Relaxed structures: P-31c Ti3O(0001) on F-43m AlSb(111)B

3 cells of Ti3O(0001) on 4 of AlSb(111)B, with [01-10] along [10-1]; the film is strained by −1.8% and −1.8% in the plane and +1.2% along its normal. The learned potential PET-MAD placed the film on the substrate, for up to three pairs of terminations. DFT then relaxed up to 6 Å on each side of the interface, with the rest of the substrate held and the rest of the film rigid, and the same atoms of each slab alone.

The interface (28 Al, 18 O, 28 Sb and 54 Ti atoms), relaxed in r2SCAN+rVV10:
128
Lattice="8.7189 0 0 4.3594 7.5508 0 0 0 51.84" pbc="T T F"
Sb 10.894 6.284 6.676
Al 10.907 4.047 8.378
Al 8.963 7.416 8.374
Al 12.833 7.406 8.363
Sb 2.177 1.253 8.898
Al 6.552 3.776 9.303
Sb 6.549 1.225 9.598
Sb 4.342 5.051 9.599
Sb 8.759 5.056 9.599
Al 2.178 1.259 11.863
Al 6.54 1.268 12.235
Al 4.369 5.029 12.235
Al 8.71 5.028 12.236
Sb 4.359 2.517 13.015
Sb 8.719 2.517 13.015
Sb 6.539 6.292 13.015
Sb 10.899 6.292 13.015
Al 4.359 2.517 15.684
Al 8.719 2.517 15.684
Al 6.539 6.292 15.684
Al 10.899 6.292 15.684
Sb 0 0 16.574
Sb 4.359 0 16.574
Sb 2.18 3.775 16.574
Sb 6.539 3.775 16.574
Al 0 0 19.244
Al 4.359 0 19.244
Al 2.18 3.775 19.244
Al 6.539 3.775 19.244
Sb 2.18 1.258 20.134
Sb 6.539 1.258 20.134
Sb 4.359 5.034 20.134
Sb 8.719 5.034 20.134
Al 2.18 1.258 22.803
Al 6.539 1.258 22.803
Al 4.359 5.034 22.803
Al 8.719 5.034 22.803
Sb 4.359 2.517 23.693
Sb 8.719 2.517 23.693
Sb 6.539 6.292 23.693
Sb 10.899 6.292 23.693
Al 4.271 2.464 26.329
Al 8.795 2.476 26.328
Al 6.543 6.377 26.328
Al 10.903 6.293 26.495
Sb 6.531 3.77 26.819
Sb 0.058 0.032 27.386
Sb 4.312 0.022 27.384
Sb 2.176 3.72 27.386
Al 6.545 3.774 29.372
Al 0.601 0.345 30.094
Al 3.787 0.329 30.098
Al 2.184 3.109 30.1
Sb 6.557 1.269 30.244
Sb 4.381 5.035 30.244
Sb 8.707 5.023 30.268
Ti 10.915 6.294 32.103
Ti 2.192 1.258 32.191
Ti 6.553 3.776 32.237
Ti 4.986 1.229 32.517
Ti 8.102 1.237 32.52
Ti 3.562 3.698 32.518
Ti 9.527 3.686 32.531
Ti 5.128 6.391 32.516
Ti 7.96 6.4 32.53
Ti 6.521 0.39 34.609
Ti 5.135 2.959 34.636
Ti 3.604 5.448 34.609
Ti 9.511 5.485 34.606
Ti 0.781 0.447 34.706
Ti 3.589 0.431 34.714
Ti 2.172 2.886 34.714
Ti 7.97 2.928 34.661
Ti 6.524 5.433 34.661
O 6.532 2.072 35.925
O 5.063 4.614 35.924
O 10.9 4.603 35.923
O 9.44 7.131 35.921
O 9.404 2.114 35.959
O 6.539 7.081 35.96
Ti 2.132 1.224 37.208
Ti 5.095 1.242 37.202
Ti 7.973 1.264 37.21
Ti 6.495 3.743 37.202
Ti 3.624 3.78 37.202
Ti 9.453 3.768 37.209
Ti 5.091 6.267 37.211
Ti 7.992 6.293 37.21
Ti 10.869 6.268 37.197
Ti 0.708 0.423 39.429
Ti 3.651 0.421 39.428
Ti 6.535 0.392 39.429
Ti 2.176 2.908 39.429
Ti 5.067 2.94 39.429
Ti 8.01 2.938 39.428
Ti 6.535 5.425 39.429
Ti 3.651 5.455 39.428
Ti 9.427 5.457 39.429
O 3.632 2.089 40.7
O 9.442 2.091 40.71
O 5.083 4.608 40.71
O 7.992 4.606 40.7
O 9.442 7.124 40.71
O 12.351 7.123 40.7
Ti 5.071 1.245 41.962
Ti 8.002 1.241 41.957
Ti 2.181 1.267 41.958
Ti 3.642 3.758 41.957
Ti 6.541 3.784 41.958
Ti 9.43 3.762 41.962
Ti 5.071 6.279 41.962
Ti 8.002 6.274 41.957
Ti 10.9 6.301 41.958
Ti 0.773 0.436 44.229
Ti 3.629 0.358 44.228
Ti 6.493 0.434 44.23
Ti 7.988 2.875 44.228
Ti 2.133 2.951 44.23
Ti 5.133 2.953 44.229
Ti 3.629 5.392 44.228
Ti 6.493 5.468 44.23
Ti 9.492 5.47 44.229
O 6.537 2.087 45.199
O 9.442 2.09 45.194
O 5.083 4.607 45.194
O 10.896 4.604 45.199
O 6.537 7.121 45.199
O 9.442 7.124 45.194

The strained slab of P-31c Ti3O(0001) alone (18 O and 54 Ti atoms), relaxed in r2SCAN+rVV10:
72
Lattice="8.7189 0 0 4.3594 7.5508 0 0 0 25.92" pbc="T T F"
Ti 2.162 1.237 6.587
Ti 5.047 1.248 6.59
Ti 7.965 1.219 6.594
Ti 3.606 3.736 6.594
Ti 6.521 3.755 6.587
Ti 9.406 3.764 6.59
Ti 5.047 6.281 6.59
Ti 7.965 6.252 6.594
Ti 10.88 6.271 6.588
Ti 0.742 0.42 8.783
Ti 3.619 0.377 8.781
Ti 6.498 0.418 8.781
Ti 2.139 2.935 8.78
Ti 5.101 2.937 8.783
Ti 7.978 2.894 8.781
Ti 3.619 5.411 8.782
Ti 6.498 5.452 8.781
Ti 9.461 5.454 8.783
O 6.525 2.08 10.066
O 9.429 2.082 10.064
O 5.069 4.598 10.064
O 10.885 4.597 10.066
O 6.526 7.114 10.065
O 9.429 7.115 10.064
Ti 2.146 1.23 11.338
Ti 5.09 1.232 11.338
Ti 7.975 1.26 11.338
Ti 6.505 3.746 11.338
Ti 9.45 3.749 11.338
Ti 3.615 3.777 11.338
Ti 5.09 6.266 11.338
Ti 7.974 6.294 11.338
Ti 10.864 6.263 11.338
Ti 0.698 0.417 13.562
Ti 3.64 0.415 13.56
Ti 6.525 0.386 13.562
Ti 2.166 2.902 13.562
Ti 5.057 2.934 13.562
Ti 8 2.932 13.56
Ti 3.64 5.449 13.56
Ti 6.525 5.419 13.562
Ti 9.416 5.451 13.562
O 3.622 2.083 14.833
O 9.432 2.085 14.842
O 5.072 4.602 14.842
O 7.982 4.6 14.833
O 9.432 7.119 14.842
O 12.341 7.117 14.833
Ti 5.06 1.239 16.095
Ti 7.991 1.235 16.09
Ti 2.171 1.261 16.091
Ti 3.632 3.752 16.09
Ti 6.531 3.778 16.091
Ti 9.42 3.756 16.095
Ti 5.06 6.273 16.095
Ti 7.991 6.269 16.09
Ti 10.89 6.295 16.091
Ti 0.763 0.43 18.361
Ti 3.619 0.352 18.36
Ti 6.483 0.428 18.363
Ti 2.123 2.945 18.363
Ti 5.123 2.947 18.361
Ti 7.978 2.869 18.36
Ti 3.619 5.386 18.36
Ti 6.483 5.462 18.363
Ti 9.482 5.464 18.361
O 6.526 2.081 19.331
O 9.432 2.084 19.326
O 5.073 4.601 19.326
O 10.886 4.598 19.331
O 6.526 7.115 19.331
O 9.432 7.118 19.326

The interface (28 Al, 18 O, 28 Sb and 54 Ti atoms), relaxed in r2SCAN+rVV10:
128
Lattice="8.7189 0 0 4.3594 7.5508 0 0 0 50.4" pbc="T T F"
Sb 4.366 0.295 6.74
Sb 2.45 3.615 6.738
Sb 6.287 3.62 6.74
Al 8.725 2.696 6.782
Al 6.704 6.192 6.779
Al 10.739 6.187 6.786
Sb 4.363 7.543 6.873
Al 4.37 0.004 9.426
Al 2.187 3.78 9.424
Al 6.548 3.781 9.425
Al 0.009 0.005 9.581
Sb 2.207 1.273 10.389
Sb 6.532 1.274 10.389
Sb 4.367 5.019 10.389
Sb 8.728 5.04 10.366
Al 2.18 1.258 13.043
Al 6.539 1.258 13.043
Al 4.359 5.034 13.043
Al 8.719 5.034 13.043
Sb 4.359 2.517 13.933
Sb 8.719 2.517 13.933
Sb 6.539 6.292 13.933
Sb 10.899 6.292 13.933
Al 4.359 2.517 16.603
Al 8.719 2.517 16.603
Al 6.539 6.292 16.603
Al 10.899 6.292 16.603
Sb 0 0 17.493
Sb 4.359 0 17.493
Sb 2.18 3.775 17.493
Sb 6.539 3.775 17.493
Al 0 0 20.162
Al 4.359 0 20.162
Al 2.18 3.775 20.162
Al 6.539 3.775 20.162
Sb 2.18 1.258 21.052
Sb 6.539 1.258 21.052
Sb 4.359 5.034 21.052
Sb 8.719 5.034 21.052
Al 2.18 1.258 23.722
Al 6.539 1.258 23.722
Al 4.359 5.034 23.722
Al 8.719 5.034 23.722
Sb 4.345 2.509 24.511
Sb 8.749 2.499 24.619
Sb 6.539 6.328 24.626
Sb 10.883 6.282 24.685
Sb 5.878 3.397 26.845
Al 8.439 2.392 27.289
Al 6.296 6.115 27.303
Al 10.708 6.17 27.373
Sb 12.896 7.449 28.387
Sb 10.591 3.682 28.562
Sb 8.499 7.325 28.56
Al 4.49 2.586 28.901
Al 7.527 4.333 28.96
Ti 10.329 5.945 30.648
Ti 1.718 0.96 30.737
Ti 7.469 1.056 30.902
Ti 4.656 5.982 30.901
Ti 8.954 3.487 31.049
Ti 7.52 6.001 31.048
Ti 4.566 1.024 31.07
Ti 3.155 3.416 31.073
Ti 5.983 3.488 31.063
Ti 6.041 0.072 33.098
Ti 0.22 0.166 33.089
Ti 3.151 5.201 33.09
Ti 3.122 0.157 33.181
Ti 1.676 2.579 33.177
Ti 7.484 2.672 33.203
Ti 6.037 5.16 33.214
Ti 8.959 5.179 33.169
Ti 4.584 2.662 33.286
O 8.921 1.798 34.438
O 8.944 6.846 34.435
O 11.855 6.857 34.396
O 3.122 1.807 34.469
O 7.503 4.344 34.463
O 4.563 4.365 34.459
Ti 1.661 0.992 35.716
Ti 4.563 0.953 35.721
Ti 7.488 0.967 35.703
Ti 3.127 3.497 35.714
Ti 6.031 3.535 35.733
Ti 8.92 3.473 35.721
Ti 4.553 6.014 35.714
Ti 7.512 6.007 35.725
Ti 10.398 6.037 35.7
Ti 0.224 0.122 37.941
Ti 3.115 0.153 37.942
Ti 6.057 0.151 37.94
Ti 4.583 2.639 37.941
Ti 1.698 2.668 37.94
Ti 7.474 2.67 37.942
Ti 3.115 5.187 37.942
Ti 6.057 5.185 37.94
Ti 8.943 5.156 37.941
O 3.13 1.821 39.222
O 6.039 1.819 39.212
O 7.49 4.338 39.222
O 10.399 4.336 39.212
O 6.039 6.853 39.212
O 11.849 6.855 39.222
Ti 1.69 0.971 40.469
Ti 4.588 0.998 40.47
Ti 7.477 0.976 40.475
Ti 3.118 3.492 40.475
Ti 6.049 3.488 40.469
Ti 8.948 3.514 40.47
Ti 4.588 6.032 40.47
Ti 7.477 6.009 40.475
Ti 10.409 6.005 40.469
Ti 6.036 0.088 42.74
Ti 0.181 0.165 42.742
Ti 3.18 0.167 42.741
Ti 1.676 2.605 42.74
Ti 4.54 2.682 42.742
Ti 7.54 2.683 42.741
Ti 6.036 5.122 42.74
Ti 3.18 5.2 42.741
Ti 8.9 5.199 42.742
O 3.131 1.821 43.706
O 8.944 1.818 43.711
O 4.584 4.335 43.711
O 7.49 4.338 43.706
O 8.944 6.851 43.711
O 11.849 6.854 43.706

The interface (28 Al, 18 O, 28 Sb and 54 Ti atoms), relaxed in r2SCAN+rVV10:
128
Lattice="8.7189 0 0 4.3594 7.5508 0 0 0 51.84" pbc="T T F"
Sb 10.894 6.284 6.608
Al 10.907 4.047 8.309
Al 8.963 7.416 8.306
Al 12.833 7.406 8.295
Sb 2.177 1.253 8.83
Al 6.552 3.776 9.235
Sb 6.549 1.225 9.53
Sb 4.342 5.051 9.531
Sb 8.759 5.056 9.53
Al 2.178 1.259 11.794
Al 6.54 1.268 12.167
Al 4.369 5.029 12.167
Al 8.71 5.028 12.167
Sb 4.359 2.517 12.946
Sb 8.719 2.517 12.946
Sb 6.539 6.292 12.946
Sb 10.899 6.292 12.946
Al 4.359 2.517 15.616
Al 8.719 2.517 15.616
Al 6.539 6.292 15.616
Al 10.899 6.292 15.616
Sb 0 0 16.506
Sb 4.359 0 16.506
Sb 2.18 3.775 16.506
Sb 6.539 3.775 16.506
Al 0 0 19.175
Al 4.359 0 19.175
Al 2.18 3.775 19.175
Al 6.539 3.775 19.175
Sb 2.18 1.258 20.065
Sb 6.539 1.258 20.065
Sb 4.359 5.034 20.065
Sb 8.719 5.034 20.065
Al 2.18 1.258 22.735
Al 6.539 1.258 22.735
Al 4.359 5.034 22.735
Al 8.719 5.034 22.735
Sb 4.359 2.517 23.625
Sb 8.719 2.517 23.625
Sb 6.539 6.292 23.625
Sb 10.899 6.292 23.625
Al 4.499 2.439 26.263
Al 8.719 2.543 26.258
Al 6.381 6.424 26.277
Al 10.898 6.251 26.366
Sb 2.296 3.617 27.091
Sb 6.599 3.911 27.069
Sb 8.637 7.48 27.193
Sb 8.585 0.145 27.373
Al 2.957 3.164 29.667
Al 6.881 4.472 29.71
Al 8.415 7.326 29.917
Sb 5.576 2.072 30.106
Sb 9.542 4.88 30.137
Sb 4.377 5.37 30.124
Al 8.043 0.462 30.164
O 2.47 2.359 31.232
O 6.937 4.789 31.529
O 11.243 7.334 31.499
Ti 1.089 1.534 32.423
Ti 3.911 1.481 32.438
Ti 2.531 4.006 32.468
Ti 6.874 6.486 32.503
Ti 9.805 6.582 32.522
Ti 6.919 1.465 32.598
Ti 5.451 3.984 32.554
Ti 8.343 4.007 32.62
Ti 4 6.599 32.606
Ti 2.513 0.624 34.684
Ti 5.403 0.686 34.724
Ti 3.986 3.174 34.711
Ti 9.802 3.171 34.737
Ti 8.365 5.712 34.74
Ti 11.245 5.662 34.724
Ti 8.381 0.689 34.758
Ti 6.884 3.164 34.776
Ti 5.429 5.684 34.762
O 5.418 2.338 36.016
O 8.349 2.345 36.021
O 3.975 4.845 36.008
O 9.797 4.853 36.011
O 5.447 7.369 36.014
O 8.332 7.378 36
Ti 1.054 1.489 37.286
Ti 3.994 1.486 37.281
Ti 6.886 1.516 37.284
Ti 2.527 4.033 37.284
Ti 5.413 4.006 37.286
Ti 8.353 4.003 37.281
Ti 3.994 6.52 37.281
Ti 9.772 6.523 37.286
Ti 6.886 6.55 37.284
Ti 5.431 0.638 39.518
Ti 2.546 0.668 39.517
Ti 8.323 0.67 39.519
Ti 3.963 3.187 39.519
Ti 6.906 3.185 39.517
Ti 9.791 3.155 39.518
Ti 5.431 5.672 39.518
Ti 8.323 5.704 39.519
Ti 11.265 5.702 39.517
O 2.528 2.336 40.787
O 8.338 2.338 40.798
O 3.978 4.855 40.798
O 6.887 4.853 40.787
O 8.338 7.372 40.798
O 11.247 7.37 40.787
Ti 1.074 1.515 42.044
Ti 3.968 1.491 42.048
Ti 6.898 1.491 42.045
Ti 2.539 4.008 42.045
Ti 5.433 4.032 42.044
Ti 8.328 4.008 42.048
Ti 3.968 6.525 42.048
Ti 6.898 6.524 42.045
Ti 9.793 6.549 42.044
Ti 2.569 0.637 44.269
Ti 5.394 0.635 44.266
Ti 8.344 0.705 44.269
Ti 3.984 3.221 44.269
Ti 6.928 3.154 44.269
Ti 9.754 3.152 44.266
Ti 5.394 5.669 44.266
Ti 8.344 5.739 44.269
Ti 11.288 5.671 44.269
O 8.341 2.337 45.289
O 3.982 4.854 45.289
O 8.341 7.371 45.289

The strained slab of P-31c Ti3O(0001) alone (18 O and 54 Ti atoms), relaxed in r2SCAN+rVV10:
72
Lattice="8.7189 0 0 4.3594 7.5508 0 0 0 26.88" pbc="T T F"
O 2.527 2.344 6.562
O 6.886 4.861 6.562
O 11.246 7.378 6.562
Ti 1.106 1.52 7.565
Ti 3.949 1.521 7.559
Ti 6.879 1.471 7.562
Ti 2.519 3.987 7.561
Ti 5.465 4.037 7.565
Ti 8.308 4.037 7.559
Ti 6.879 6.504 7.561
Ti 3.949 6.555 7.56
Ti 9.825 6.554 7.564
Ti 2.523 0.649 9.775
Ti 5.415 0.671 9.775
Ti 8.355 0.674 9.773
Ti 3.995 3.191 9.772
Ti 6.882 3.167 9.775
Ti 9.774 3.188 9.775
Ti 5.415 5.704 9.775
Ti 8.355 5.708 9.772
Ti 11.242 5.684 9.775
O 5.432 2.343 11.053
O 8.336 2.34 11.051
O 3.976 4.857 11.051
O 9.791 4.86 11.053
O 5.432 7.377 11.053
O 8.336 7.374 11.051
Ti 1.052 1.494 12.325
Ti 3.992 1.491 12.32
Ti 6.885 1.521 12.322
Ti 2.525 4.038 12.322
Ti 5.411 4.011 12.325
Ti 8.352 4.008 12.32
Ti 3.992 6.525 12.32
Ti 9.771 6.528 12.325
Ti 6.885 6.555 12.322
Ti 5.43 0.643 14.557
Ti 2.545 0.673 14.556
Ti 8.321 0.674 14.557
Ti 3.962 3.191 14.557
Ti 6.904 3.189 14.556
Ti 9.789 3.16 14.557
Ti 5.43 5.677 14.557
Ti 8.321 5.708 14.557
Ti 11.264 5.707 14.556
O 2.526 2.341 15.826
O 8.336 2.342 15.837
O 3.976 4.859 15.837
O 6.886 4.857 15.826
O 8.336 7.376 15.837
O 11.245 7.374 15.826
Ti 1.072 1.519 17.083
Ti 3.967 1.495 17.087
Ti 6.897 1.495 17.084
Ti 2.537 4.012 17.084
Ti 5.432 4.036 17.083
Ti 8.326 4.012 17.087
Ti 3.967 6.529 17.087
Ti 6.897 6.529 17.084
Ti 9.791 6.553 17.083
Ti 2.567 0.642 19.308
Ti 5.393 0.64 19.305
Ti 8.342 0.709 19.307
Ti 3.982 3.226 19.307
Ti 6.927 3.159 19.308
Ti 9.752 3.157 19.305
Ti 5.393 5.674 19.305
Ti 8.342 5.743 19.307
Ti 11.286 5.676 19.308
O 8.34 2.342 20.328
O 3.98 4.859 20.328
O 8.34 7.376 20.328
